Relaxed crystal structures

HfRhAs (P63mc), relaxed in r2SCAN:
{"group": "P6_3mc", "cell": {"a": 4.238, "c": 13.82}, "sites": [["As", "2a", 0, 0, 0], ["Rh", "2b", "1/3", "2/3", 0.0616], ["Hf", "2b", "1/3", "2/3", 0.6349], ["As", "2b", "1/3", "2/3", 0.2482], ["Rh", "2a", 0, 0, 0.3105], ["Hf", "2b", "1/3", "2/3", 0.8743]]}

HfRhAs (P63mc), relaxed in r2SCAN:
{"group": "P6_3mc", "cell": {"a": 4.252, "c": 20.793}, "sites": [["As", "2a", 0, 0, 0], ["Rh", "2b", "1/3", "2/3", 0.0416], ["Hf", "2b", "1/3", "2/3", 0.5833], ["As", "2b", "1/3", "2/3", 0.1664], ["Rh", "2b", "1/3", "2/3", 0.7089], ["Hf", "2a", 0, 0, 0.2514], ["As", "2b", "1/3", "2/3", 0.8356], ["Rh", "2a", 0, 0, 0.3762], ["Hf", "2b", "1/3", "2/3", 0.4243]]}

ZrRhAs (P63mc), relaxed in r2SCAN:
{"group": "P6_3mc", "cell": {"a": 4.272, "c": 20.883}, "sites": [["As", "2a", 0, 0, 0], ["Rh", "2b", "1/3", "2/3", 0.041], ["Zr", "2b", "1/3", "2/3", 0.5831], ["As", "2b", "1/3", "2/3", 0.1661], ["Rh", "2b", "1/3", "2/3", 0.7086], ["Zr", "2a", 0, 0, 0.251], ["As", "2b", "1/3", "2/3", 0.8355], ["Rh", "2a", 0, 0, 0.3757], ["Zr", "2b", "1/3", "2/3", 0.4233]]}

ZrIrAs (P63mc), relaxed in r2SCAN:
{"group": "P6_3mc", "cell": {"a": 4.31, "c": 28.144}, "sites": [["As", "2b", "1/3", "2/3", 0], ["Ir", "2b", "1/3", "2/3", 0.5307], ["Zr", "2a", 0, 0, 0.0618], ["As", "2b", "1/3", "2/3", 0.6239], ["Ir", "2a", 0, 0, 0.1559], ["Zr", "2b", "1/3", "2/3", 0.1876], ["As", "2a", 0, 0, 0.2504], ["Ir", "2b", "1/3", "2/3", 0.2815], ["Zr", "2b", "1/3", "2/3", 0.8135], ["As", "2b", "1/3", "2/3", 0.377], ["Ir", "2b", "1/3", "2/3", 0.907], ["Zr", "2a", 0, 0, 0.4427]]}

HfIrAs (P-62m), relaxed in r2SCAN:
{"group": "P-62m", "cell": {"a": 6.591, "c": 3.933}, "sites": [["Hf", "3f", 0.5877, 0, 0], ["Ir", "3g", 0.2596, 0, 0.5], ["As", "2d", "1/3", "2/3", 0.5], ["As", "1a", 0, 0, 0]]}
